Relaxed structures from a DFT study of S on Nb's site at the coherent twin boundary on (112) in Nb (Im-3m)

They can include metastable forms and reference structures, such as a clean host or a free molecule. Learned potentials proposed many of the starting structures, and made any amorphous part.

A guest at one site (Nb155S), relaxed in r2SCAN with the slip held:
156
Lattice="0 -9.3442 0 8.5832 4.6721 0 0 0 35.1298" pbc="T T T"
Nb 0.51 -7.008 0.677
Nb 3.369 -7.008 0.682
Nb 0.526 -2.336 0.675
Nb 3.379 -2.336 0.674
Nb 6.232 -2.336 0.677
Nb 6.238 2.336 0.677
Nb 2.415 -4.676 2.026
Nb 5.279 -4.681 2.023
Nb 8.142 -4.676 2.016
Nb 2.415 0.004 2.026
Nb 5.279 0.009 2.023
Nb 8.142 0.004 2.016
Nb 7.165 -2.336 3.346
Nb 1.43 -7.008 3.389
Nb 1.463 -2.336 3.374
Nb 4.332 -2.336 3.368
Nb 4.294 2.336 3.378
Nb 7.163 2.336 3.375
Nb 0.473 -4.664 4.724
Nb 3.342 -4.676 4.745
Nb 6.194 -4.673 4.728
Nb 0.473 -0.008 4.724
Nb 3.342 0.004 4.745
Nb 6.194 0.001 4.728
Nb 2.404 -2.336 6.03
Nb 2.343 -7.008 6.087
Nb 5.247 -2.336 6.066
Nb 8.073 -2.336 6.097
Nb 5.185 2.336 6.093
Nb 8.094 2.336 6.051
Nb 1.389 -4.681 7.389
Nb 4.252 -4.678 7.423
Nb 7.099 -4.738 7.369
Nb 1.389 0.009 7.389
Nb 4.252 0.006 7.423
Nb 7.099 0.066 7.369
S 0.589 -7.008 8.509
Nb 0.578 -2.336 8.731
Nb 3.292 -7.008 8.818
Nb 3.418 -2.336 8.761
Nb 6.412 -2.336 8.755
Nb 6.282 2.336 8.783
Nb 2.055 -4.706 10.102
Nb 4.902 -4.661 10.108
Nb 7.746 -4.657 10.09
Nb 2.055 0.034 10.102
Nb 4.902 -0.011 10.108
Nb 7.746 -0.015 10.09
Nb 0.127 -7.008 11.324
Nb 0.035 -2.336 11.465
Nb 2.895 -2.336 11.498
Nb 5.773 -2.336 11.457
Nb 5.801 2.336 11.503
Nb 3.015 -7.008 11.589
Nb 0.979 -4.716 12.787
Nb 3.853 -4.64 12.825
Nb 6.73 -4.634 12.783
Nb 0.979 0.044 12.787
Nb 3.853 -0.032 12.825
Nb 6.73 -0.038 12.783
Nb 1.928 -2.336 14.147
Nb 7.685 2.336 14.134
Nb 1.943 -7.008 14.167
Nb 4.802 -2.336 14.159
Nb 7.674 -2.336 14.158
Nb 4.83 2.336 14.174
Nb 0.034 -4.682 15.496
Nb 2.894 -4.67 15.511
Nb 5.766 -4.658 15.507
Nb 0.034 0.01 15.496
Nb 2.894 -0.002 15.511
Nb 5.766 -0.014 15.507
Nb 6.702 2.336 16.847
Nb 0.986 -7.008 16.853
Nb 3.859 -7.008 16.871
Nb 0.968 -2.336 16.855
Nb 3.827 -2.336 16.874
Nb 6.691 -2.336 16.865
Nb 1.918 -4.673 18.209
Nb 4.779 -4.67 18.221
Nb 7.637 -4.669 18.211
Nb 1.918 0.001 18.209
Nb 4.779 -0.002 18.221
Nb 7.637 -0.003 18.211
Nb 0 -7.008 19.557
Nb 2.861 -7.008 19.555
Nb 2.852 -2.336 19.558
Nb 5.72 -2.336 19.561
Nb 5.721 2.336 19.564
Nb 8.573 2.336 19.554
Nb 0.945 -4.673 20.913
Nb 3.807 -4.672 20.919
Nb 6.669 -4.67 20.918
Nb 0.945 0.001 20.913
Nb 3.807 0 20.919
Nb 6.669 -0.002 20.918
Nb 1.905 -7.008 22.272
Nb 1.9 -2.336 22.269
Nb 4.764 -2.336 22.273
Nb 7.627 -2.336 22.273
Nb 4.763 2.336 22.276
Nb 7.622 2.336 22.272
Nb 0.016 -4.672 23.617
Nb 2.876 -4.671 23.616
Nb 5.738 -4.671 23.62
Nb 0.016 0 23.617
Nb 2.876 -0.001 23.616
Nb 5.738 -0.001 23.62
Nb 0.963 -7.008 24.939
Nb 3.823 -7.008 24.939
Nb 0.962 -2.336 24.937
Nb 3.824 -2.336 24.938
Nb 6.685 -2.336 24.942
Nb 6.684 2.336 24.943
Nb 1.81 -4.672 26.327
Nb 4.672 -4.671 26.328
Nb 7.533 -4.672 26.328
Nb 1.81 0 26.327
Nb 4.672 -0.001 26.328
Nb 7.533 0 26.328
Nb 0.406 -7.008 27.691
Nb 3.27 -7.008 27.691
Nb 0.408 -2.336 27.693
Nb 3.268 -2.336 27.694
Nb 6.127 -2.336 27.696
Nb 6.131 2.336 27.695
Nb 2.433 -4.672 29.073
Nb 5.294 -4.671 29.074
Nb 8.155 -4.671 29.072
Nb 2.433 0 29.073
Nb 5.294 -0.001 29.074
Nb 8.155 -0.001 29.072
Nb 1.494 -7.008 30.397
Nb 1.492 -2.336 30.401
Nb 4.353 -2.336 30.402
Nb 7.215 -2.336 30.4
Nb 4.356 2.336 30.399
Nb 7.215 2.336 30.399
Nb 0.52 -4.674 31.745
Nb 3.381 -4.673 31.748
Nb 6.242 -4.672 31.746
Nb 0.52 0.002 31.745
Nb 3.381 0.001 31.748
Nb 6.242 0 31.746
Nb 2.424 -7.008 33.103
Nb 2.427 -2.336 33.102
Nb 5.285 -2.336 33.104
Nb 8.145 -2.336 33.101
Nb 5.286 2.336 33.102
Nb 8.149 2.336 33.101
Nb 1.469 -4.673 34.456
Nb 4.328 -4.677 34.458
Nb 7.191 -4.675 34.455
Nb 1.469 0.001 34.456
Nb 4.328 0.005 34.458
Nb 7.191 0.003 34.455

A guest at one site (Nb155S), relaxed in r2SCAN with the slip held:
156
Lattice="0 -9.3442 0 8.5832 4.6721 0 0 0 35.1298" pbc="T T T"
Nb 6.231 2.336 0.63
Nb 0.497 -7.008 0.669
Nb 3.348 -7.008 0.652
Nb 0.512 -2.336 0.669
Nb 3.356 -2.336 0.677
Nb 6.211 -2.336 0.668
Nb 2.403 -4.687 2.031
Nb 5.266 -4.663 2.016
Nb 8.134 -4.651 1.997
Nb 2.403 0.015 2.031
Nb 5.266 -0.009 2.016
Nb 8.134 -0.021 1.997
Nb 4.304 -2.336 3.349
Nb 4.35 2.336 3.267
Nb 7.169 2.336 3.341
Nb 1.482 -7.008 3.412
Nb 1.465 -2.336 3.368
Nb 7.185 -2.336 3.382
Nb 3.321 -4.758 4.726
Nb 6.193 -4.675 4.708
Nb 0.448 -4.628 4.672
Nb 0.448 -0.044 4.672
Nb 6.193 0.003 4.708
Nb 3.321 0.086 4.726
Nb 2.358 -2.336 6.042
Nb 5.194 -2.336 6.01
Nb 8.172 -2.336 6.028
Nb 5.204 2.336 6.027
Nb 8.117 2.336 6.057
S 2.485 -7.008 6.508
Nb 1.438 -4.676 7.34
Nb 7.158 -4.675 7.343
Nb 1.438 0.004 7.34
Nb 7.158 0.003 7.343
Nb 4.274 -4.686 7.378
Nb 4.274 0.014 7.378
Nb 0.609 -7.008 8.719
Nb 3.458 -2.336 8.728
Nb 6.32 -2.336 8.702
Nb 0.588 -2.336 8.778
Nb 6.342 2.336 8.759
Nb 3.529 -7.008 8.851
Nb 2.019 -4.663 10.115
Nb 4.896 -4.663 10.114
Nb 7.76 -4.657 10.095
Nb 2.019 -0.009 10.115
Nb 4.896 -0.01 10.114
Nb 7.76 -0.015 10.095
Nb 2.869 -7.008 11.517
Nb 0 -2.336 11.5
Nb 2.861 -2.336 11.486
Nb 5.729 -2.336 11.485
Nb 8.579 -2.336 11.488
Nb 5.725 2.336 11.502
Nb 0.949 -4.67 12.819
Nb 3.819 -4.664 12.82
Nb 6.676 -4.665 12.818
Nb 0.949 -0.002 12.819
Nb 3.819 -0.008 12.82
Nb 6.676 -0.007 12.818
Nb 1.945 -7.008 14.156
Nb 1.927 -2.336 14.161
Nb 4.792 -2.336 14.158
Nb 7.658 -2.336 14.154
Nb 4.802 2.336 14.164
Nb 7.652 2.336 14.16
Nb 0.026 -4.675 15.515
Nb 2.888 -4.67 15.518
Nb 5.748 -4.667 15.518
Nb 0.026 0.003 15.515
Nb 2.888 -0.002 15.518
Nb 5.748 -0.005 15.518
Nb 0.985 -7.008 16.87
Nb 3.842 -7.008 16.873
Nb 0.978 -2.336 16.871
Nb 3.84 -2.336 16.872
Nb 6.704 -2.336 16.873
Nb 6.701 2.336 16.873
Nb 1.929 -4.671 18.217
Nb 4.79 -4.67 18.218
Nb 7.651 -4.671 18.216
Nb 1.929 -0.001 18.217
Nb 4.79 -0.002 18.218
Nb 7.651 -0.001 18.216
Nb 0.016 -7.008 19.562
Nb 2.876 -7.008 19.563
Nb 0.013 -2.336 19.562
Nb 2.874 -2.336 19.566
Nb 5.738 -2.336 19.565
Nb 5.736 2.336 19.563
Nb 0.971 -4.672 20.918
Nb 3.832 -4.672 20.92
Nb 6.693 -4.672 20.919
Nb 0.971 0 20.918
Nb 3.832 0 20.92
Nb 6.693 0 20.919
Nb 1.929 -7.008 22.273
Nb 1.929 -2.336 22.272
Nb 4.79 -2.336 22.273
Nb 7.653 -2.336 22.272
Nb 4.789 2.336 22.273
Nb 7.649 2.336 22.271
Nb 0.041 -4.672 23.616
Nb 2.902 -4.672 23.618
Nb 5.764 -4.672 23.618
Nb 0.041 0 23.616
Nb 2.902 -0.001 23.618
Nb 5.764 0 23.618
Nb 0.985 -7.008 24.94
Nb 3.846 -7.008 24.943
Nb 0.985 -2.336 24.94
Nb 3.847 -2.336 24.943
Nb 6.707 -2.336 24.94
Nb 6.708 2.336 24.942
Nb 1.829 -4.673 26.322
Nb 4.691 -4.671 26.325
Nb 7.551 -4.671 26.322
Nb 1.829 0.001 26.322
Nb 4.691 -0.001 26.325
Nb 7.551 -0.001 26.322
Nb 0.401 -7.008 27.687
Nb 3.262 -7.008 27.686
Nb 0.401 -2.336 27.685
Nb 3.26 -2.336 27.688
Nb 6.122 -2.336 27.688
Nb 6.122 2.336 27.686
Nb 2.418 -4.672 29.07
Nb 5.279 -4.672 29.071
Nb 8.142 -4.672 29.068
Nb 2.418 0 29.07
Nb 5.279 0 29.071
Nb 8.142 0 29.068
Nb 1.475 -7.008 30.392
Nb 1.474 -2.336 30.393
Nb 4.334 -2.336 30.396
Nb 7.198 -2.336 30.393
Nb 4.337 2.336 30.395
Nb 7.198 2.336 30.39
Nb 0.5 -4.674 31.734
Nb 3.359 -4.671 31.742
Nb 6.223 -4.67 31.732
Nb 0.5 0.002 31.734
Nb 3.359 -0.001 31.742
Nb 6.223 -0.002 31.732
Nb 2.408 -7.008 33.1
Nb 2.409 -2.336 33.093
Nb 5.258 -2.336 33.09
Nb 8.121 -2.336 33.102
Nb 5.273 2.336 33.087
Nb 8.134 2.336 33.091
Nb 1.452 -4.674 34.448
Nb 7.178 -4.672 34.44
Nb 1.452 0.002 34.448
Nb 7.178 0 34.44
Nb 4.313 -4.67 34.451
Nb 4.313 -0.002 34.451

A guest at one site (Nb155S), relaxed in r2SCAN with the slip held:
156
Lattice="0 -9.3442 0 8.5832 4.6721 0 0 0 35.1298" pbc="T T T"
Nb 0.469 -6.97 0.646
Nb 0.469 -2.374 0.646
Nb 3.364 -7.01 0.666
Nb 6.248 -2.361 0.678
Nb 3.364 -2.335 0.666
Nb 6.248 2.361 0.678
S 2.863 0 1.857
Nb 2.408 -4.672 1.986
Nb 5.252 -4.672 1.999
Nb 8.161 -4.672 2.036
Nb 5.385 0 2.004
Nb 8.201 0 2.033
Nb 1.444 -7.098 3.308
Nb 4.311 -2.319 3.336
Nb 1.444 -2.246 3.308
Nb 4.311 2.319 3.336
Nb 7.186 -2.348 3.361
Nb 7.186 2.348 3.361
Nb 3.301 0 4.642
Nb 0.49 -4.672 4.697
Nb 3.314 -4.672 4.666
Nb 6.173 -4.672 4.704
Nb 6.223 0 4.696
Nb 0.417 0 4.778
Nb 2.358 -7.031 6.005
Nb 2.358 -2.313 6.005
Nb 5.205 -2.322 6.021
Nb 8.082 -2.329 6.041
Nb 5.205 2.322 6.021
Nb 8.082 2.329 6.041
Nb 1.415 -4.672 7.346
Nb 4.252 -4.672 7.341
Nb 7.109 -4.672 7.382
Nb 1.419 0 7.366
Nb 4.274 0 7.362
Nb 7.134 0 7.364
Nb 0.567 -7.01 8.74
Nb 3.429 -7.011 8.732
Nb 0.567 -2.334 8.74
Nb 3.429 -2.334 8.732
Nb 6.284 -2.337 8.745
Nb 6.284 2.337 8.745
Nb 2.008 -4.672 10.098
Nb 4.868 -4.672 10.098
Nb 7.732 -4.672 10.111
Nb 2.016 0 10.101
Nb 4.883 0 10.108
Nb 7.741 0 10.106
Nb 0.001 -7.008 11.492
Nb 2.861 -7.005 11.487
Nb 0.001 -2.336 11.492
Nb 2.861 -2.339 11.487
Nb 5.724 -2.34 11.494
Nb 5.724 2.34 11.494
Nb 0.947 -4.672 12.814
Nb 3.807 -4.672 12.81
Nb 6.67 -4.672 12.816
Nb 0.952 0 12.812
Nb 3.811 0 12.812
Nb 6.67 0 12.818
Nb 1.926 -7.008 14.159
Nb 1.926 -2.336 14.159
Nb 4.786 -2.337 14.158
Nb 7.648 -2.337 14.162
Nb 4.786 2.337 14.158
Nb 7.648 2.337 14.162
Nb 0.025 -4.672 15.518
Nb 2.886 -4.672 15.514
Nb 5.747 -4.672 15.516
Nb 0.026 0 15.516
Nb 2.887 0 15.513
Nb 5.748 0 15.516
Nb 0.984 -7.009 16.872
Nb 3.845 -7.008 16.87
Nb 0.984 -2.335 16.872
Nb 3.845 -2.336 16.87
Nb 6.706 -2.336 16.872
Nb 6.706 2.336 16.872
Nb 1.933 -4.672 18.219
Nb 4.794 -4.672 18.218
Nb 7.655 -4.672 18.22
Nb 1.932 0 18.22
Nb 4.793 0 18.218
Nb 7.655 0 18.22
Nb 0.021 -7.008 19.568
Nb 2.882 -7.009 19.567
Nb 0.021 -2.336 19.568
Nb 2.882 -2.335 19.567
Nb 5.743 -2.336 19.567
Nb 5.743 2.336 19.567
Nb 0.979 -4.672 20.924
Nb 3.838 -4.672 20.923
Nb 6.698 -4.672 20.923
Nb 0.976 0 20.924
Nb 3.838 0 20.924
Nb 6.7 0 20.923
Nb 1.934 -7.009 22.28
Nb 1.934 -2.336 22.28
Nb 4.794 -2.334 22.28
Nb 7.655 -2.336 22.279
Nb 4.794 2.334 22.28
Nb 7.655 2.336 22.279
Nb 0.049 -4.672 23.626
Nb 2.91 -4.672 23.629
Nb 5.767 -4.672 23.625
Nb 0.044 0 23.625
Nb 2.906 0 23.626
Nb 5.769 0 23.627
Nb 0.988 -7.008 24.951
Nb 3.85 -7.012 24.954
Nb 0.988 -2.336 24.951
Nb 3.85 -2.333 24.954
Nb 6.711 -2.334 24.951
Nb 6.711 2.334 24.951
Nb 1.832 -4.672 26.338
Nb 4.689 -4.672 26.335
Nb 7.549 -4.672 26.333
Nb 1.827 0 26.332
Nb 4.693 0 26.338
Nb 7.555 0 26.334
Nb 0.397 -7.008 27.698
Nb 3.255 -7.013 27.704
Nb 0.397 -2.336 27.698
Nb 3.255 -2.331 27.704
Nb 6.117 -2.332 27.698
Nb 6.117 2.332 27.698
Nb 2.426 -4.672 29.087
Nb 5.279 -4.672 29.076
Nb 8.135 -4.672 29.083
Nb 2.415 0 29.095
Nb 5.28 0 29.096
Nb 8.149 0 29.086
Nb 1.476 -7.013 30.413
Nb 1.476 -2.331 30.413
Nb 4.332 -2.333 30.416
Nb 7.197 -2.335 30.406
Nb 4.332 2.333 30.416
Nb 7.197 2.335 30.406
Nb 6.23 -4.672 31.742
Nb 6.213 0 31.741
Nb 0.506 -4.672 31.757
Nb 3.372 -4.672 31.751
Nb 0.497 0 31.76
Nb 3.349 0 31.786
Nb 2.406 -7.017 33.127
Nb 8.136 -2.357 33.104
Nb 2.406 -2.327 33.127
Nb 5.27 -2.331 33.117
Nb 5.27 2.331 33.117
Nb 8.136 2.357 33.104
Nb 1.468 -4.672 34.447
Nb 4.331 -4.672 34.424
Nb 7.167 0 34.444
Nb 7.2 -4.672 34.467
Nb 4.323 0 34.487
Nb 1.472 0 34.564

A guest at one site (Nb155S), relaxed in r2SCAN with the slip held:
156
Lattice="0 -9.3442 0 8.5832 4.6721 0 0 0 35.1298" pbc="T T T"
Nb 3.331 -2.336 0.641
S 0.498 -7.008 0.657
Nb 3.326 -7.008 0.656
Nb 0.498 -2.336 0.657
Nb 6.253 -2.336 0.657
Nb 6.248 2.336 0.673
Nb 2.417 -4.653 2.001
Nb 5.273 -4.679 1.983
Nb 8.141 -4.647 1.978
Nb 2.417 -0.019 2.001
Nb 5.273 0.007 1.983
Nb 8.141 -0.026 1.978
Nb 1.432 -7.008 3.294
Nb 1.44 -2.336 3.333
Nb 4.329 -2.336 3.336
Nb 7.173 -2.336 3.345
Nb 4.299 2.336 3.335
Nb 7.164 2.336 3.362
Nb 0.499 -4.679 4.676
Nb 3.351 -4.684 4.684
Nb 6.22 -4.675 4.676
Nb 0.499 0.007 4.676
Nb 3.351 0.012 4.684
Nb 6.22 0.003 4.676
Nb 2.382 -7.008 6.043
Nb 2.377 -2.336 6.028
Nb 5.24 -2.336 6.038
Nb 8.108 -2.336 6.019
Nb 5.237 2.336 6.038
Nb 8.102 2.336 6.033
Nb 1.438 -4.673 7.358
Nb 4.296 -4.67 7.358
Nb 7.161 -4.671 7.351
Nb 1.438 0.001 7.358
Nb 4.296 -0.003 7.358
Nb 7.161 -0.001 7.351
Nb 0.593 -7.008 8.736
Nb 3.459 -7.008 8.736
Nb 0.595 -2.336 8.74
Nb 3.452 -2.336 8.737
Nb 6.314 -2.336 8.733
Nb 6.321 2.336 8.743
Nb 2.03 -4.673 10.108
Nb 4.892 -4.67 10.106
Nb 7.752 -4.67 10.105
Nb 2.03 0 10.108
Nb 4.892 -0.002 10.106
Nb 7.752 -0.002 10.105
Nb 0.013 -7.008 11.49
Nb 2.875 -7.008 11.491
Nb 0.009 -2.336 11.488
Nb 2.873 -2.336 11.49
Nb 5.733 -2.336 11.49
Nb 5.733 2.336 11.491
Nb 0.954 -4.672 12.815
Nb 3.816 -4.671 12.816
Nb 6.676 -4.671 12.815
Nb 0.954 0 12.815
Nb 3.816 -0.001 12.816
Nb 6.676 -0.001 12.815
Nb 1.929 -7.008 14.162
Nb 1.929 -2.336 14.161
Nb 4.789 -2.336 14.162
Nb 7.652 -2.336 14.162
Nb 4.791 2.336 14.162
Nb 7.652 2.336 14.161
Nb 0.025 -4.672 15.517
Nb 2.886 -4.672 15.517
Nb 5.747 -4.672 15.517
Nb 0.025 0 15.517
Nb 2.886 0 15.517
Nb 5.747 0 15.517
Nb 0.981 -7.008 16.874
Nb 3.842 -7.008 16.874
Nb 0.981 -2.336 16.873
Nb 3.842 -2.336 16.874
Nb 6.703 -2.336 16.873
Nb 6.703 2.336 16.873
Nb 1.928 -4.672 18.222
Nb 4.79 -4.672 18.222
Nb 7.651 -4.672 18.222
Nb 1.928 0 18.222
Nb 4.79 0 18.222
Nb 7.651 0 18.222
Nb 0.015 -7.008 19.57
Nb 2.876 -7.008 19.57
Nb 0.015 -2.336 19.571
Nb 2.876 -2.336 19.57
Nb 5.737 -2.336 19.57
Nb 5.737 2.336 19.57
Nb 0.971 -4.672 20.926
Nb 3.832 -4.672 20.926
Nb 6.693 -4.672 20.926
Nb 0.971 0 20.926
Nb 3.832 0 20.926
Nb 6.693 0 20.926
Nb 1.927 -7.008 22.282
Nb 1.928 -2.336 22.283
Nb 4.788 -2.336 22.282
Nb 7.65 -2.336 22.282
Nb 4.79 2.336 22.282
Nb 7.65 2.336 22.282
Nb 0.042 -4.672 23.629
Nb 2.903 -4.673 23.629
Nb 5.764 -4.673 23.627
Nb 0.042 0 23.629
Nb 2.903 0.001 23.629
Nb 5.764 0.001 23.627
Nb 0.983 -7.008 24.954
Nb 3.846 -7.008 24.954
Nb 0.987 -2.336 24.956
Nb 3.846 -2.336 24.953
Nb 6.705 -2.336 24.953
Nb 6.707 2.336 24.954
Nb 1.827 -4.674 26.338
Nb 4.687 -4.674 26.337
Nb 7.549 -4.672 26.336
Nb 1.827 0.002 26.338
Nb 4.687 0.002 26.337
Nb 7.549 0 26.336
Nb 0.402 -7.008 27.708
Nb 3.265 -7.008 27.71
Nb 0.401 -2.336 27.704
Nb 3.258 -2.336 27.701
Nb 6.12 -2.336 27.708
Nb 6.127 2.336 27.707
Nb 2.418 -4.673 29.092
Nb 5.283 -4.675 29.086
Nb 8.142 -4.671 29.086
Nb 2.418 0.001 29.092
Nb 5.283 0.003 29.086
Nb 8.142 -0.001 29.086
Nb 1.471 -7.008 30.424
Nb 1.477 -2.336 30.41
Nb 4.342 -2.336 30.406
Nb 7.197 -2.336 30.401
Nb 4.339 2.336 30.405
Nb 7.202 2.336 30.416
Nb 0.497 -4.679 31.767
Nb 3.359 -4.669 31.768
Nb 6.228 -4.66 31.759
Nb 0.497 0.007 31.767
Nb 3.359 -0.003 31.768
Nb 6.228 -0.012 31.759
Nb 2.407 -7.008 33.099
Nb 2.415 -2.336 33.082
Nb 5.28 -2.336 33.109
Nb 8.147 -2.336 33.149
Nb 5.25 2.336 33.108
Nb 8.139 2.336 33.11
Nb 7.162 -4.691 34.443
Nb 7.162 0.019 34.443
Nb 1.438 -4.698 34.465
Nb 4.306 -4.665 34.46
Nb 1.438 0.026 34.465
Nb 4.306 -0.007 34.46

A guest at one site (Nb155S), relaxed in r2SCAN with the slip held:
156
Lattice="0 -9.3442 0 8.5832 4.6721 0 0 0 35.1298" pbc="T T T"
Nb 0.519 -6.992 0.676
Nb 3.376 -6.982 0.681
Nb 0.53 -2.325 0.675
Nb 3.387 -2.316 0.673
Nb 6.242 -2.319 0.675
Nb 6.241 2.356 0.677
Nb 2.419 -4.661 2.031
Nb 5.287 -4.662 2.025
Nb 8.155 -4.67 2.014
Nb 2.431 0.016 2.019
Nb 5.289 0.023 2.018
Nb 8.146 0.009 2.016
Nb 1.439 -7.005 3.392
Nb 4.301 -6.991 3.378
Nb 1.467 -2.349 3.368
Nb 4.343 -2.332 3.367
Nb 7.181 -2.333 3.352
Nb 7.165 2.335 3.372
Nb 0.469 -4.686 4.746
Nb 6.208 -4.679 4.734
Nb 0.487 -0.035 4.699
Nb 3.359 -0.018 4.725
Nb 6.198 -0.003 4.724
Nb 3.347 -4.679 4.758
Nb 2.411 -2.39 6.023
Nb 2.346 -7.033 6.079
Nb 5.262 -2.344 6.066
Nb 8.089 -2.35 6.1
Nb 5.179 2.336 6.092
Nb 8.087 2.306 6.051
Nb 1.411 -0.099 7.339
Nb 1.369 -4.724 7.428
Nb 4.244 -4.697 7.431
Nb 7.124 -4.733 7.372
Nb 4.238 0 7.415
Nb 7.075 0.081 7.374
S 0.394 -7.504 8.572
Nb 0.571 -2.379 8.736
Nb 3.428 -2.324 8.748
Nb 3.189 -6.993 8.806
Nb 6.396 -2.287 8.751
Nb 6.235 2.358 8.786
Nb 7.725 -4.682 10.097
Nb 2.084 -4.626 10.129
Nb 4.911 -4.642 10.113
Nb 2.015 0.044 10.089
Nb 4.859 0.027 10.107
Nb 7.717 0.047 10.115
Nb 0.135 -6.97 11.274
Nb 0.034 -2.321 11.484
Nb 2.904 -2.315 11.505
Nb 5.784 -2.302 11.456
Nb 5.79 2.351 11.527
Nb 3.002 -6.97 11.568
Nb 0.983 -4.687 12.793
Nb 3.863 -4.621 12.839
Nb 6.723 -4.624 12.8
Nb 3.836 -0.015 12.814
Nb 6.724 -0.022 12.788
Nb 0.968 0.064 12.777
Nb 7.68 -2.317 14.149
Nb 7.683 2.345 14.143
Nb 1.935 -6.993 14.157
Nb 1.934 -2.328 14.153
Nb 4.809 -2.324 14.162
Nb 4.815 2.342 14.176
Nb 0.037 -4.678 15.502
Nb 2.898 -4.671 15.514
Nb 5.771 -4.658 15.509
Nb 0.036 0.015 15.493
Nb 2.89 0 15.504
Nb 5.764 -0.016 15.509
Nb 0.983 -7.013 16.849
Nb 6.705 2.328 16.848
Nb 3.857 -7.018 16.868
Nb 0.972 -2.342 16.858
Nb 3.83 -2.342 16.879
Nb 6.691 -2.34 16.87
Nb 1.921 -4.686 18.21
Nb 4.784 -4.685 18.222
Nb 7.638 -4.681 18.213
Nb 1.915 -0.011 18.206
Nb 4.778 -0.016 18.221
Nb 7.638 -0.015 18.215
Nb 0.002 -7.024 19.559
Nb 2.862 -7.025 19.552
Nb 2.856 -2.353 19.559
Nb 5.723 -2.352 19.563
Nb 5.723 2.32 19.562
Nb 8.577 2.32 19.556
Nb 0.948 -4.69 20.912
Nb 3.81 -4.69 20.919
Nb 6.672 -4.687 20.919
Nb 0.946 -0.016 20.914
Nb 3.808 -0.016 20.918
Nb 6.671 -0.017 20.917
Nb 1.906 -7.024 22.27
Nb 1.903 -2.352 22.269
Nb 4.767 -2.351 22.274
Nb 7.63 -2.352 22.274
Nb 4.765 2.321 22.275
Nb 7.625 2.32 22.272
Nb 0.02 -4.685 23.616
Nb 2.879 -4.684 23.615
Nb 5.741 -4.685 23.62
Nb 0.02 -0.014 23.617
Nb 2.88 -0.013 23.616
Nb 5.742 -0.013 23.62
Nb 0.966 -7.016 24.939
Nb 3.826 -7.016 24.939
Nb 0.966 -2.344 24.937
Nb 3.827 -2.344 24.937
Nb 6.688 -2.344 24.941
Nb 6.688 2.328 24.943
Nb 1.812 -4.672 26.327
Nb 4.675 -4.672 26.328
Nb 7.537 -4.672 26.326
Nb 1.813 0 26.327
Nb 4.676 -0.001 26.328
Nb 7.536 -0.001 26.327
Nb 0.41 -7.002 27.691
Nb 3.273 -7.001 27.692
Nb 0.41 -2.33 27.692
Nb 3.271 -2.329 27.693
Nb 6.131 -2.331 27.694
Nb 6.133 2.342 27.694
Nb 2.437 -4.658 29.072
Nb 5.297 -4.658 29.073
Nb 8.159 -4.658 29.072
Nb 2.437 0.014 29.073
Nb 5.297 0.013 29.073
Nb 8.159 0.012 29.071
Nb 1.498 -6.99 30.397
Nb 1.496 -2.317 30.4
Nb 4.357 -2.318 30.401
Nb 7.219 -2.319 30.399
Nb 4.359 2.355 30.399
Nb 7.219 2.354 30.398
Nb 0.523 -4.652 31.744
Nb 3.385 -4.65 31.747
Nb 6.247 -4.652 31.746
Nb 0.525 0.022 31.746
Nb 3.386 0.022 31.747
Nb 6.246 0.02 31.744
Nb 2.43 -6.983 33.103
Nb 2.433 -2.313 33.102
Nb 5.291 -2.315 33.102
Nb 8.152 -2.317 33.099
Nb 5.291 2.36 33.102
Nb 8.154 2.357 33.102
Nb 1.472 -4.651 34.454
Nb 4.332 -4.65 34.458
Nb 7.198 -4.655 34.456
Nb 1.479 0.022 34.456
Nb 4.335 0.028 34.456
Nb 7.196 0.022 34.453
